Relaxed structures from a DFT study of these cases:
- the reaction C2H3O2* + H2O → AcOH + OH* at a full inhibitor layer of acetic acid (bound by AcOH + OH* → C2H3O2* + H2O; 5.6 per nm²) on Cu2O(100) with 5.6 bridging OH per nm² (a model of copper's native oxide)
- H2O adsorbed on a full inhibitor layer of acetic acid (bound by AcOH + OH* → C2H3O2* + H2O; 5.6 per nm²) on Cu2O(100) with 5.6 bridging OH per nm² (a model of copper's native oxide)

They can include metastable forms and reference structures, such as a clean host or a free molecule. Learned potentials proposed many of the starting structures, and made any amorphous part.

A slab (C14Cu64H30O47), relaxed in r2SCAN+rVV10 with the first 56 atoms held:
155
Lattice="11.9648 0 0 0 11.9648 0 0 0 27.5" pbc="T T F"
H 2.984 0.804 6.008
H 8.967 0.816 6.012
H 5.975 3.802 6.002
H 11.955 3.81 6.005
H 2.991 6.791 6.003
H 8.97 6.787 6
H -0.001 9.783 6.015
H 5.982 9.79 6.003
O 5.976 2.989 6.521
O 11.957 2.994 6.521
O 2.989 5.976 6.522
O 8.971 5.975 6.521
O 5.98 8.975 6.521
O 11.962 8.967 6.53
O 2.984 11.954 6.526
O 8.966 11.963 6.525
Cu 1.565 0.014 7.71
Cu 4.402 0.014 7.711
Cu 7.549 0.019 7.712
Cu 10.384 0.017 7.71
Cu 1.411 3.013 7.706
Cu 4.558 3.011 7.706
Cu 7.394 3.013 7.707
Cu 10.54 3.014 7.707
Cu 1.57 6.001 7.706
Cu 4.406 5.999 7.708
Cu 7.552 5.999 7.706
Cu 10.388 6.001 7.708
Cu 1.416 8.988 7.714
Cu 4.563 8.997 7.706
Cu 7.397 8.995 7.708
Cu 10.542 8.988 7.713
O 5.975 0.001 8.656
O 2.984 2.988 8.651
O 8.967 2.99 8.653
O 5.98 5.982 8.652
O 11.962 5.983 8.652
O 2.992 8.972 8.655
O 8.968 8.971 8.656
O 11.957 11.963 8.655
Cu 2.983 1.487 9.714
Cu 5.978 1.505 9.71
Cu 8.969 1.488 9.714
Cu 11.958 1.503 9.708
Cu 2.985 4.491 9.708
Cu 5.98 4.481 9.716
Cu 8.97 4.493 9.71
Cu 11.96 4.482 9.714
Cu 2.989 7.469 9.715
Cu 5.978 7.486 9.708
Cu 8.969 7.469 9.718
Cu 11.961 7.485 9.71
Cu 2.986 10.476 9.71
Cu 5.977 10.464 9.717
Cu 8.969 10.476 9.71
Cu 11.958 10.46 9.715
O 2.983 -0.001 10.788
O 0.05 2.997 10.796
O 5.912 2.992 10.793
O 2.977 5.974 10.786
O 9.006 5.97 10.78
O 6.028 8.972 10.805
O 11.903 8.973 10.798
O 8.941 11.959 10.78
Cu 1.481 0.061 11.846
Cu 7.433 2.88 11.813
Cu 10.495 2.904 11.825
Cu 7.503 6.038 11.821
Cu 4.473 6.068 11.838
Cu 4.511 9.011 11.838
Cu 1.451 9.055 11.837
Cu 10.393 0.036 11.888
Cu 4.443 2.939 11.902
Cu 1.506 2.975 11.923
Cu 1.499 6.032 11.865
Cu 10.48 5.98 11.866
Cu 7.504 8.95 11.907
Cu 10.432 8.971 11.911
Cu 4.462 11.859 11.871
Cu 7.516 11.856 11.926
O 8.96 2.643 12.804
O 5.998 6.176 12.846
O 2.985 9.122 12.846
O 11.923 0.184 12.875
O 0.007 6.087 12.926
O 5.969 11.787 12.909
O 2.983 2.885 13.024
O 8.965 8.953 13.006
Cu 9.004 4.278 13.649
Cu 5.974 4.544 13.687
Cu 9.042 10.792 13.675
Cu 5.97 1.431 13.794
Cu 2.927 7.548 13.787
Cu 0.016 10.567 13.788
Cu 2.943 4.486 13.912
Cu 11.942 4.519 13.858
Cu 8.951 7.357 13.874
Cu 11.925 7.612 13.935
Cu 2.87 10.609 13.91
Cu 2.805 1.359 14.032
Cu 11.881 1.623 13.996
Cu 8.811 1.331 14.127
Cu 5.719 7.527 14.069
Cu 6.364 10.69 14.314
O 5.955 3.009 14.757
O 8.924 5.755 14.802
O 2.89 6.047 14.899
O 0.009 9.136 14.972
O 11.853 3.113 15.072
O 2.799 11.913 15.208
O 9.452 10.65 15.585
O 5.333 8.155 15.746
H 1.98 11.733 15.704
O 8.694 0.764 15.898
O 6.443 10.082 16.045
C 5.763 3.247 16.064
C 8.658 5.37 16.059
C 2.644 6.324 16.191
O 8.694 4.193 16.349
C 0.135 9.452 16.26
C 9.097 11.599 16.325
C 11.654 3.471 16.351
O 5.66 4.389 16.458
O 2.406 7.466 16.526
C 5.754 9.104 16.461
H 4.891 1.362 16.56
H 2.567 4.219 16.645
O 0.533 10.558 16.59
O 11.716 4.64 16.668
H 8.587 7.444 16.659
H 6.631 1.473 16.828
H 11.682 7.406 16.815
C 5.689 2.021 16.917
H 11.855 1.427 17.005
H 7.167 6.445 17.044
C 8.26 6.462 17.001
C 2.738 5.175 17.142
H 10.258 2.164 17.186
C 11.634 8.412 17.228
C 11.332 2.345 17.278
H 3.753 5.163 17.544
H 10.591 8.648 17.459
C 9.159 11.399 17.811
H 2.02 5.315 17.945
C 5.398 9.052 17.916
H 5.511 2.3 17.952
H 8.647 6.245 17.995
H 4.324 8.877 17.999
H 0.254 8.471 18.142
H 8.598 10.499 18.067
H 10.202 11.235 18.092
H 8.76 0.291 18.347
H 11.556 2.632 18.302
H 5.897 8.198 18.379
H 5.682 9.969 18.425
